Relaxed structures: Pm-3m RbAu(110) on P213 RuGe(110)

3 cells of RbAu(110) on 2 of RuGe(110), with [1-11] along [1-10]; the film is strained by −2.3% and −2.3% in the plane and +1.5% along its normal. The learned potential PET-MAD placed the film on the substrate, for up to three pairs of terminations. DFT then relaxed up to 6 Å on each side of the interface, with the rest of the substrate held and the rest of the film rigid, and the same atoms of each slab alone.

The interface (24 Au, 56 Ge, 24 Rb and 56 Ru atoms), relaxed in r2SCAN+rVV10:
160
Lattice="0 6.8488 0 -9.6857 0 0 0 0 60.48" pbc="T T F"
Ge -7.942 0.163 7.37
Ge -3.099 0.163 7.37
Ru -5.469 0.81 8
Ru -0.626 0.81 8
Ge -9.012 2.879 7.982
Ge -4.169 2.879 7.982
Ru -6.639 3.296 8.762
Ru -1.796 3.296 8.762
Ru -8.964 5.174 8.83
Ru -4.121 5.174 8.83
Ge -6.458 5.678 9.37
Ge -1.615 5.678 9.37
Ru -7.86 0.894 9.708
Ru -3.018 0.894 9.708
Ge -5.602 1.656 10.275
Ge -0.759 1.656 10.275
Ge -8.05 3.453 10.728
Ge -3.208 3.453 10.728
Ru -5.492 4.269 11.327
Ru -0.65 4.269 11.327
Ge -8.892 6.213 11.334
Ge -4.049 6.213 11.334
Ru -9.051 1.712 12.245
Ru -4.208 1.712 12.245
Ru -6.647 6.841 12.195
Ru -1.805 6.841 12.195
Ge -6.472 2.304 13.054
Ge -1.629 2.304 13.054
Ru -7.885 4.303 13.054
Ru -3.042 4.303 13.054
Ge -5.635 5.137 13.646
Ge -0.792 5.137 13.646
Ge -8.056 0 14.174
Ge -3.213 0 14.174
Ru -5.464 0.834 14.766
Ru -0.621 0.834 14.766
Ge -8.894 2.832 14.766
Ge -4.051 2.832 14.766
Ru -6.643 3.424 15.6
Ru -1.8 3.424 15.6
Ru -9.065 5.137 15.645
Ru -4.222 5.137 15.645
Ru -7.885 0.878 16.479
Ru -3.042 0.878 16.479
Ge -6.472 5.729 16.479
Ge -1.629 5.729 16.479
Ge -5.635 1.712 17.071
Ge -0.792 1.712 17.071
Ge -8.056 3.424 17.599
Ge -3.213 3.424 17.599
Ru -5.464 4.258 18.191
Ru -0.621 4.258 18.191
Ge -8.894 6.257 18.191
Ge -4.051 6.257 18.191
Ru -6.643 0 19.025
Ru -1.8 0 19.025
Ru -9.065 1.712 19.069
Ru -4.222 1.712 19.069
Ge -6.472 2.304 19.903
Ge -1.629 2.304 19.903
Ru -7.885 4.303 19.903
Ru -3.042 4.303 19.903
Ge -5.635 5.137 20.495
Ge -0.792 5.137 20.495
Ge -8.056 0 21.023
Ge -3.213 0 21.023
Ru -5.464 0.834 21.615
Ru -0.621 0.834 21.615
Ge -8.894 2.832 21.615
Ge -4.051 2.832 21.615
Ru -6.643 3.424 22.449
Ru -1.8 3.424 22.449
Ru -9.065 5.137 22.493
Ru -4.222 5.137 22.493
Ru -7.885 0.878 23.327
Ru -3.042 0.878 23.327
Ge -6.472 5.729 23.327
Ge -1.629 5.729 23.327
Ge -5.635 1.712 23.919
Ge -0.792 1.712 23.919
Ge -8.056 3.424 24.447
Ge -3.213 3.424 24.447
Ru -5.464 4.258 25.04
Ru -0.621 4.258 25.04
Ge -8.894 6.257 25.04
Ge -4.051 6.257 25.04
Ru -6.636 0.006 25.845
Ru -1.773 0.028 25.854
Ru -9.041 1.72 25.892
Ru -4.209 1.721 25.889
Ge -6.455 2.361 26.746
Ru -7.906 4.293 26.747
Ru -3.063 4.318 26.736
Ge -1.59 2.374 26.772
Ge -5.636 5.136 27.365
Ge -0.775 5.15 27.352
Ge -8.004 0.118 27.838
Ge -3.223 0.069 27.774
Ru -5.464 0.878 28.391
Ru -0.563 0.896 28.43
Ge -4.008 2.918 28.661
Ge -8.839 2.916 28.773
Ru -6.519 3.476 29.23
Ru -1.672 3.492 29.208
Ru -8.99 5.301 29.281
Ru -4.169 5.278 29.305
Ru -3.051 0.946 30.021
Ge -1.708 5.77 30.02
Ru -7.821 0.914 30.169
Ge -6.504 5.725 30.155
Ge -5.506 1.728 30.688
Ge -0.84 1.747 30.715
Au -4.145 6.271 31.996
Au -9.002 1.476 32.645
Rb -9.481 5.067 32.582
Rb -2.993 2.958 32.815
Au -6.493 0.417 32.911
Rb -6.303 3.867 33.068
Au -0.746 1.276 35.002
Au -7.61 5.998 35.297
Rb -4.216 0.163 35.609
Rb -7.485 2.4 35.938
Au -4.273 3.62 35.892
Rb -1.056 4.704 35.94
Rb -9.151 0.109 38.653
Au -5.922 1.251 38.653
Rb -2.694 2.392 38.653
Au -9.151 3.534 38.653
Rb -5.922 4.675 38.653
Au -2.694 5.817 38.653
Rb -4.308 0.109 41.556
Au -1.079 1.251 41.556
Rb -7.537 2.392 41.556
Au -4.308 3.534 41.556
Rb -1.079 4.675 41.556
Au -7.537 5.817 41.556
Rb -9.151 0.109 44.459
Au -5.922 1.251 44.459
Rb -2.694 2.392 44.459
Au -9.151 3.534 44.459
Rb -5.922 4.675 44.459
Au -2.694 5.817 44.459
Rb -4.308 0.109 47.362
Au -1.079 1.251 47.362
Rb -7.537 2.392 47.362
Au -4.308 3.534 47.362
Rb -1.079 4.675 47.362
Au -7.537 5.817 47.362
Rb -9.148 0.117 50.189
Rb -2.69 2.4 50.189
Rb -5.919 4.683 50.189
Au -5.915 1.263 50.282
Au -9.144 3.546 50.282
Au -2.687 5.829 50.282
Au -1.074 1.265 52.975
Au -4.303 3.548 52.975
Au -7.531 5.831 52.975
Rb -4.302 0.121 53.173
Rb -7.531 2.404 53.173
Rb -1.073 4.687 53.173

The strained slab of Pm-3m RbAu(110) alone (24 Au and 24 Rb atoms), relaxed in r2SCAN+rVV10:
48
Lattice="0 6.8488 0 -9.6857 0 0 0 0 34.56" pbc="T T F"
Rb -9.426 6.296 7.038
Rb -2.849 2.024 7.337
Rb -6.097 4.54 7.32
Au -9.129 2.795 7.617
Au -6.445 1.097 7.693
Au -2.925 5.393 7.753
Au -0.689 1.116 9.947
Au -7.611 6.214 10.002
Au -4.136 3.757 10.074
Rb -4.248 0.274 10.325
Rb -0.917 4.562 10.304
Rb -7.364 2.705 10.44
Rb -9.067 0.202 13.167
Au -5.838 1.343 13.167
Rb -2.61 2.485 13.167
Au -9.067 3.626 13.167
Rb -5.838 4.768 13.167
Au -2.61 5.909 13.167
Rb -4.224 0.202 16.07
Au -0.996 1.343 16.07
Rb -7.453 2.485 16.07
Au -4.224 3.626 16.07
Rb -0.996 4.768 16.07
Au -7.453 5.909 16.07
Rb -9.067 0.202 18.972
Au -5.838 1.343 18.972
Rb -2.61 2.485 18.972
Au -9.067 3.626 18.972
Rb -5.838 4.768 18.972
Au -2.61 5.909 18.972
Rb -4.224 0.202 21.875
Au -0.996 1.343 21.875
Rb -7.453 2.485 21.875
Au -4.224 3.626 21.875
Rb -0.996 4.768 21.875
Au -7.453 5.909 21.875
Rb -9.064 0.209 24.703
Rb -2.607 2.492 24.703
Rb -5.835 4.775 24.703
Au -5.832 1.355 24.795
Au -9.06 3.638 24.795
Au -2.603 5.921 24.795
Au -0.991 1.358 27.488
Au -4.219 3.64 27.488
Au -7.448 5.924 27.488
Rb -4.218 0.213 27.687
Rb -7.447 2.496 27.687
Rb -0.99 4.779 27.687
